Relaxed surfaces of Y2WO6 (P212121)

Miller indices refer to the conventional cell with roughly a = 5.2 Å, b = 8.6 Å, c = 20.8 Å. A slab's termination, or an adsorbate's site, needn't be the most stable one. Unless it was free, the lattice is the bulk crystal's, which may come from another functional.

A (101) slab with H added as an adsorbate (1 H, 96 O, 16 W and 32 Y atoms, net moment 1 μB), relaxed in r2SCAN with the first 38 atoms held:
145
Lattice="8.5799 0 0 0 21.4544 0 0 0 27.1082" pbc="T T F"
O 0.39 6.186 6.49
O 7.017 8.277 6.905
O 1.278 8.671 7.053
O 7.45 17.426 7.146
O 1.502 18.096 7.325
W 8.534 7.533 7.595
O 7.978 20.005 7.561
Y 1.949 4.766 7.707
O 0.699 11.797 7.867
Y 7.21 15.488 8.064
O 6.924 13.271 8.156
W 8.529 18.457 8.242
O 7.316 1.361 8.308
Y 5.283 7.486 8.285
O 0.378 3.542 8.486
O 1.487 0.973 8.583
O 4.01 14.097 8.597
Y 1.796 10.044 8.693
O 0.495 14.319 8.736
O 3.248 3.404 8.818
O 5.773 4.178 8.772
O 3.731 5.951 8.843
O 7.096 6.727 8.759
Y 3.053 18.198 8.807
O 0.953 6.164 8.881
Y 5.248 12.335 9.079
Y 6.657 20.93 9.146
O 5.445 16.224 9.248
W 8.453 12.607 9.256
W 0.111 1.88 9.385
O 0.391 8.619 9.448
O 8.215 16.791 9.446
O 3.255 8.591 9.597
Y 7.686 4.953 9.748
O 1.36 18.972 9.685
O 7.092 11.343 9.797
O 2.765 16.364 9.764
Y 3.246 1.397 9.864
O 5.765 8.907 9.914
O 3.744 10.979 9.855
O 7.488 19.134 9.905
O 4.695 19.184 9.929
W 4.486 4.417 9.989
W 4.095 15.05 10.139
O 0.96 11.239 10.313
O 5.125 0.192 10.525
Y 2.127 6.929 10.526
O 8.098 0.323 10.553
O 7.568 2.884 10.662
O 5.41 13.719 10.735
Y 0.871 15.446 10.684
O 1.532 2.264 10.836
Y 6.409 17.507 10.865
O 4.553 2.858 11.012
O 5.639 5.499 11.009
W 4.347 9.546 10.968
O 2.738 14.124 11.043
O 2.677 21.003 10.973
Y 7.832 9.596 11.1
O 0.004 13.423 11.054
O 3.027 5.085 11.235
Y 0.696 20.137 11.519
O 0.31 5.521 11.592
W 4.127 20.011 11.575
O 4.719 16.004 11.752
Y 6.36 1.581 11.973
O 3.842 8.07 11.974
O 5.781 10.232 11.958
Y 1.868 12.291 12.01
O 7.626 16.05 12.109
O 1.053 7.882 12.244
O 2.838 18.894 12.245
O 7.109 7.688 12.41
O 3.275 10.566 12.394
O 5.347 18.663 12.432
Y 2.01 3.571 12.541
O 1.565 16.324 12.623
O 8.141 18.507 12.618
Y 6.216 14.395 12.702
O 0.403 10.638 12.946
O 4.68 21.091 12.95
Y 5.019 6.523 13.141
W 8.402 6.546 13.051
O 7.365 21.437 13.306
O 0.203 2.215 13.559
O 4.337 13.264 13.635
Y 3.579 16.937 13.573
W 0.115 16.987 13.576
O 1.329 21.039 13.614
O 5.831 2.84 13.699
O 6.952 5.582 13.702
O 7.055 12.568 13.67
O 3.244 2.274 13.805
Y 2.093 9.09 13.751
Y 5.115 11.183 13.88
O 3.807 4.839 14.008
O 0.832 4.924 14.032
O 1.203 12.857 14.052
Y 6.49 19.634 14.056
O 5.269 15.468 14.384
Y 3.323 0.238 14.648
W 0.161 0.692 14.637
W 8.377 11.612 14.561
O 8.068 15.533 14.606
Y 7.516 3.673 14.718
O 0.391 7.362 14.725
O 3.246 7.45 14.653
O 1.55 17.619 14.658
O 5.707 7.796 14.914
O 6.957 10.383 14.891
O 2.825 15.203 14.954
W 4.371 3.267 15.113
O 3.825 9.84 15.071
O 7.653 17.96 15.056
O 4.626 17.93 15.387
Y 2.35 5.698 15.452
O 0.982 10.214 15.457
W 4.19 13.974 15.462
O 5.125 20.431 15.538
O 1.516 1.012 15.739
O 7.512 1.689 15.798
Y 7.456 8.579 15.826
Y 0.984 14.345 15.757
O 7.984 20.593 15.817
O 4.67 12.189 15.86
O 2.681 19.985 15.924
O 4.605 1.579 15.975
O 5.743 4.107 15.958
Y 6.282 16.456 16.036
O 3.002 3.765 16.2
O 8.418 12.494 16.161
Y 0.854 18.887 16.243
W 4.316 8.193 16.331
Y 2.793 11.109 16.522
O 2.707 13.374 16.62
Y 6.148 0.307 16.79
O 5.237 14.65 16.756
W 4.078 19.1 16.834
O 3.764 6.64 16.993
O 5.846 8.542 17.279
O 3.241 9.231 17.434
O 2.719 18.235 17.618
O 5.624 17.886 17.654
O 4.75 20.295 18.02
H 5.795 18.102 18.573

A (101) slab with H added as an adsorbate (1 H, 96 O, 16 W and 32 Y atoms, net moment 1 μB), relaxed in r2SCAN with the first 38 atoms held:
145
Lattice="8.5799 0 0 0 21.4544 0 0 0 27.1082" pbc="T T F"
O 0.39 6.186 6.49
O 7.017 8.277 6.905
O 1.278 8.671 7.053
O 7.45 17.426 7.146
O 1.502 18.096 7.325
W 8.534 7.533 7.595
O 7.978 20.005 7.561
Y 1.949 4.766 7.707
O 0.699 11.797 7.867
Y 7.21 15.488 8.064
O 6.924 13.271 8.156
W 8.529 18.457 8.242
O 7.316 1.361 8.308
Y 5.283 7.486 8.285
O 0.378 3.542 8.486
O 1.487 0.973 8.583
O 4.01 14.097 8.597
Y 1.796 10.044 8.693
O 0.495 14.319 8.736
O 3.248 3.404 8.818
O 5.773 4.178 8.772
O 3.731 5.951 8.843
O 7.096 6.727 8.759
Y 3.053 18.198 8.807
O 0.953 6.164 8.881
Y 5.248 12.335 9.079
Y 6.657 20.93 9.146
O 5.445 16.224 9.248
W 8.453 12.607 9.256
W 0.111 1.88 9.385
O 0.391 8.619 9.448
O 8.215 16.791 9.446
O 3.255 8.591 9.597
Y 7.686 4.953 9.748
O 1.36 18.972 9.685
O 7.092 11.343 9.797
O 2.765 16.364 9.764
Y 3.246 1.397 9.864
O 4.676 19.279 9.837
O 5.762 8.912 9.914
O 3.736 10.984 9.866
O 7.505 19.14 9.919
W 4.491 4.41 9.993
W 4.088 15.059 10.138
O 0.954 11.212 10.314
O 5.15 0.238 10.518
Y 2.139 6.921 10.519
O 8.085 0.337 10.583
O 7.571 2.896 10.657
O 5.402 13.718 10.741
Y 0.854 15.459 10.739
O 1.522 2.269 10.825
Y 6.436 17.47 10.871
O 4.584 2.861 11.009
O 5.624 5.517 11.008
W 4.345 9.553 10.968
O 2.738 14.12 11.038
O 2.674 21.025 10.955
Y 7.821 9.615 11.076
O 0.025 13.397 11.05
O 3.016 5.072 11.246
W 4.159 20.044 11.544
Y 0.724 20.115 11.495
O 0.303 5.494 11.612
O 4.698 16.035 11.745
Y 6.416 1.533 11.937
O 3.836 8.074 11.976
O 5.773 10.24 11.961
Y 1.885 12.295 11.975
O 7.581 16.022 12.114
O 2.898 18.89 12.208
O 1.064 7.844 12.263
O 5.47 18.819 12.3
O 7.109 7.704 12.427
O 3.272 10.563 12.398
Y 1.904 3.588 12.508
Y 6.17 14.439 12.709
O 1.508 16.205 12.709
O 8.235 18.573 12.73
O 0.384 10.6 12.931
O 4.639 21.154 12.929
W 8.391 6.55 13.052
Y 5.012 6.558 13.15
O 7.3 0.048 13.406
O 0.094 2.279 13.521
Y 3.485 16.939 13.608
O 1.297 21.138 13.611
O 3.236 2.325 13.72
O 5.824 2.872 13.681
O 6.929 5.56 13.655
Y 2.096 9.097 13.738
O 7.07 12.576 13.671
O 4.312 13.265 13.662
W 0.093 17.035 13.692
Y 5.09 11.212 13.88
O 1.247 12.768 14.038
O 0.814 4.935 14.067
O 3.766 4.872 14.066
Y 6.463 19.6 14.117
O 5.205 15.47 14.385
W 8.35 11.553 14.53
Y 3.32 0.239 14.641
W 0.135 0.74 14.646
O 3.231 7.456 14.655
O 1.553 17.671 14.748
Y 7.565 3.74 14.766
O 0.361 7.327 14.755
O 8.06 15.608 14.833
W 4.469 3.261 14.905
O 5.702 7.779 14.936
O 6.926 10.355 14.865
O 2.828 15.228 15.045
O 3.821 9.84 15.071
O 4.624 18.096 15.171
O 7.648 18.104 15.295
O 0.951 10.144 15.445
Y 2.306 5.748 15.485
W 4.207 13.993 15.501
Y 0.992 14.253 15.616
O 5.191 20.543 15.581
O 1.537 1.215 15.681
O 7.51 1.827 15.833
Y 7.455 8.582 15.843
O 2.736 20.023 15.828
O 4.55 1.693 15.939
O 5.675 4.19 15.894
O 4.672 12.192 15.884
O 8.046 20.771 15.874
Y 6.13 16.65 15.974
O 8.443 12.421 16.136
O 2.806 3.682 16.164
H 2.334 2.838 16.284
W 4.304 8.213 16.34
Y 0.959 19.048 16.275
Y 2.761 11.13 16.502
O 2.698 13.37 16.646
Y 6.139 0.424 16.825
O 5.268 14.69 16.76
W 4.18 19.171 16.94
O 3.731 6.659 17.005
O 5.831 8.557 17.289
O 3.231 9.255 17.433
O 5.483 18.04 17.553
O 2.702 18.397 17.659
O 4.648 20.554 18.014

A (101) slab with H added as an adsorbate (1 H, 96 O, 16 W and 32 Y atoms, net moment 1 μB), relaxed in r2SCAN with the first 38 atoms held:
145
Lattice="8.5799 0 0 0 21.4544 0 0 0 27.1082" pbc="T T F"
O 0.39 6.186 6.49
O 7.017 8.277 6.905
O 1.278 8.671 7.053
O 7.45 17.426 7.146
O 1.502 18.096 7.325
W 8.534 7.533 7.595
O 7.978 20.005 7.561
Y 1.949 4.766 7.707
O 0.699 11.797 7.867
Y 7.21 15.488 8.064
O 6.924 13.271 8.156
W 8.529 18.457 8.242
O 7.316 1.361 8.308
Y 5.283 7.486 8.285
O 0.378 3.542 8.486
O 1.487 0.973 8.583
O 4.01 14.097 8.597
Y 1.796 10.044 8.693
O 0.495 14.319 8.736
O 3.248 3.404 8.818
O 5.773 4.178 8.772
O 3.731 5.951 8.843
O 7.096 6.727 8.759
Y 3.053 18.198 8.807
O 0.953 6.164 8.881
Y 5.248 12.335 9.079
Y 6.657 20.93 9.146
O 5.445 16.224 9.248
W 8.453 12.607 9.256
W 0.111 1.88 9.385
O 0.391 8.619 9.448
O 8.215 16.791 9.446
O 3.255 8.591 9.597
Y 7.686 4.953 9.748
O 1.36 18.972 9.685
O 7.092 11.343 9.797
O 2.765 16.364 9.764
Y 3.246 1.397 9.864
O 4.676 19.286 9.833
O 5.763 8.913 9.908
O 3.736 10.984 9.864
O 7.51 19.138 9.922
W 4.483 4.431 9.983
W 4.087 15.054 10.141
O 0.954 11.218 10.313
O 5.136 0.248 10.51
Y 2.124 6.936 10.522
O 8.091 0.329 10.585
O 7.551 2.891 10.656
O 5.407 13.721 10.738
Y 0.857 15.456 10.737
O 1.521 2.282 10.828
Y 6.435 17.46 10.861
O 4.535 2.875 11.027
O 5.634 5.506 11.005
W 4.348 9.551 10.968
O 2.74 14.119 11.041
O 2.678 21.04 10.993
Y 7.828 9.608 11.086
O 0.02 13.403 11.053
O 3.02 5.092 11.225
W 4.175 20.047 11.546
Y 0.736 20.104 11.465
O 0.308 5.524 11.588
O 4.707 16.031 11.746
Y 6.306 1.629 11.943
O 3.844 8.073 11.97
O 5.779 10.237 11.959
Y 1.887 12.285 11.98
O 7.595 16.04 12.119
O 2.919 18.888 12.203
O 1.07 7.876 12.251
O 5.494 18.818 12.29
O 7.121 7.708 12.409
O 3.28 10.561 12.398
Y 2.021 3.581 12.528
Y 6.199 14.425 12.703
O 1.531 16.226 12.69
O 8.273 18.606 12.769
O 0.394 10.609 12.939
O 4.686 21.143 12.932
W 8.411 6.558 13.042
Y 5.031 6.561 13.151
O 7.3 0.078 13.441
O 0.218 2.252 13.571
Y 3.52 16.924 13.611
O 5.852 2.863 13.717
O 6.954 5.598 13.682
O 7.085 12.574 13.675
O 4.338 13.256 13.662
W 0.125 17.036 13.694
O 1.343 21.134 13.713
O 3.283 2.306 13.789
Y 2.104 9.092 13.752
Y 5.108 11.199 13.882
O 0.842 4.933 14.024
O 3.811 4.876 14.004
O 1.263 12.775 14.04
Y 6.463 19.522 14.143
O 5.244 15.454 14.386
W 8.366 11.557 14.544
W 0.067 0.697 14.578
Y 3.436 0.257 14.68
Y 7.535 3.731 14.729
O 0.395 7.346 14.736
O 3.26 7.461 14.653
O 8.091 15.599 14.816
O 1.591 17.637 14.76
O 5.721 7.8 14.929
O 6.946 10.36 14.884
O 2.865 15.222 15.036
W 4.387 3.313 15.085
O 3.831 9.847 15.073
O 4.719 18.087 15.142
O 7.696 18.087 15.318
Y 2.345 5.725 15.452
O 0.97 10.157 15.456
W 4.24 13.98 15.501
Y 1.027 14.255 15.617
O 5.275 20.532 15.611
O 1.64 1.114 15.814
Y 7.476 8.572 15.845
O 2.838 19.956 15.757
O 7.659 1.81 15.872
O 5.732 4.189 15.937
O 4.704 12.186 15.888
O 8.08 20.75 15.873
O 4.661 1.658 15.99
Y 6.18 16.616 15.978
O 8.46 12.44 16.142
H 1.758 1.99 16.207
O 2.946 3.74 16.158
Y 1.024 19.066 16.249
W 4.325 8.209 16.341
Y 2.788 11.124 16.513
O 2.73 13.369 16.645
O 5.301 14.677 16.763
Y 6.207 0.421 16.867
W 4.232 19.168 16.944
O 3.751 6.659 17
O 5.856 8.539 17.292
O 3.261 9.256 17.441
O 5.502 18.003 17.55
O 2.735 18.432 17.668
O 4.699 20.54 18.029

A (101) slab (96 O, 16 W and 32 Y atoms), relaxed in r2SCAN with the first 38 atoms held:
144
Lattice="8.5799 0 0 0 21.4544 0 0 0 27.1082" pbc="T T F"
O 0.39 6.186 6.49
O 7.017 8.277 6.905
O 1.278 8.671 7.053
O 7.45 17.426 7.146
O 1.502 18.096 7.325
W 8.534 7.533 7.595
O 7.978 20.005 7.561
Y 1.949 4.766 7.707
O 0.699 11.797 7.867
Y 7.21 15.488 8.064
O 6.924 13.271 8.156
W 8.529 18.457 8.242
O 7.316 1.361 8.308
Y 5.283 7.486 8.285
O 0.378 3.542 8.486
O 1.487 0.973 8.583
O 4.01 14.097 8.597
Y 1.796 10.044 8.693
O 0.495 14.319 8.736
O 3.248 3.404 8.818
O 5.773 4.178 8.772
O 3.731 5.951 8.843
O 7.096 6.727 8.759
Y 3.053 18.198 8.807
O 0.953 6.164 8.881
Y 5.248 12.335 9.079
Y 6.657 20.93 9.146
O 5.445 16.224 9.248
W 8.453 12.607 9.256
W 0.111 1.88 9.385
O 0.391 8.619 9.448
O 8.215 16.791 9.446
O 3.255 8.591 9.597
Y 7.686 4.953 9.748
O 1.36 18.972 9.685
O 7.092 11.343 9.797
O 2.765 16.364 9.764
Y 3.246 1.397 9.864
O 5.763 8.913 9.911
O 3.735 10.987 9.864
O 7.5 19.135 9.914
O 4.703 19.214 9.88
W 4.487 4.413 9.991
W 4.094 15.055 10.136
O 0.955 11.235 10.309
O 5.137 0.198 10.545
Y 2.131 6.922 10.522
O 8.101 0.324 10.555
O 7.571 2.887 10.661
O 5.405 13.716 10.734
Y 0.869 15.452 10.7
O 1.533 2.265 10.832
Y 6.414 17.5 10.851
O 4.56 2.857 11.01
O 5.636 5.504 11.008
W 4.345 9.546 10.967
O 2.738 14.132 11.046
O 2.685 21.007 10.967
Y 7.824 9.584 11.092
O 0.007 13.426 11.055
O 3.023 5.08 11.227
Y 0.712 20.15 11.519
O 0.31 5.526 11.586
W 4.155 20.024 11.558
O 4.73 16.014 11.739
Y 6.374 1.59 11.991
O 3.843 8.073 11.976
O 5.778 10.237 11.958
Y 1.89 12.282 11.979
O 1.061 7.883 12.239
O 7.62 16.068 12.172
O 2.873 18.87 12.193
O 7.115 7.702 12.406
O 3.277 10.564 12.397
O 5.413 18.719 12.363
Y 1.998 3.572 12.541
Y 6.199 14.393 12.699
O 1.53 16.276 12.674
O 8.188 18.52 12.696
O 0.393 10.617 12.935
W 8.409 6.552 13.044
O 4.668 21.081 12.969
Y 5.023 6.527 13.139
O 7.347 0.001 13.337
O 0.194 2.24 13.548
O 4.346 13.263 13.634
W 0.117 17.007 13.64
Y 3.581 16.977 13.557
O 1.324 21.074 13.594
O 5.83 2.871 13.694
O 6.954 5.601 13.694
Y 2.098 9.085 13.75
O 7.077 12.563 13.665
O 3.244 2.307 13.804
Y 5.107 11.192 13.876
O 0.829 4.942 14.025
O 3.791 4.873 13.998
O 1.248 12.795 14.025
Y 6.453 19.639 14.104
O 5.263 15.462 14.369
W 8.365 11.553 14.544
W 0.162 0.713 14.633
Y 3.358 0.26 14.672
Y 7.517 3.696 14.72
O 0.395 7.368 14.724
O 3.248 7.472 14.67
O 8.063 15.578 14.717
O 1.56 17.627 14.653
O 5.702 7.799 14.923
O 6.947 10.363 14.892
O 2.852 15.229 14.966
W 4.37 3.302 15.104
O 3.825 9.862 15.071
O 7.686 17.996 15.142
O 4.657 18.034 15.181
Y 2.342 5.716 15.453
O 0.978 10.187 15.451
W 4.225 13.998 15.467
Y 1.021 14.26 15.597
O 5.208 20.488 15.62
O 1.527 0.993 15.746
O 2.8 19.907 15.706
O 7.539 1.75 15.81
Y 7.452 8.551 15.837
O 8 20.663 15.826
O 5.736 4.168 15.937
O 4.697 12.214 15.87
O 4.626 1.634 15.973
Y 6.12 16.631 16.006
O 8.445 12.467 16.129
O 2.998 3.793 16.195
Y 0.985 19.079 16.183
W 4.31 8.207 16.342
Y 2.794 11.129 16.51
O 2.717 13.392 16.612
Y 6.17 0.397 16.842
O 5.257 14.704 16.755
W 4.174 19.157 16.939
O 3.742 6.667 17.012
O 5.846 8.54 17.289
O 3.25 9.266 17.44
O 5.493 18.033 17.559
O 2.661 18.406 17.629
O 4.59 20.533 18.02
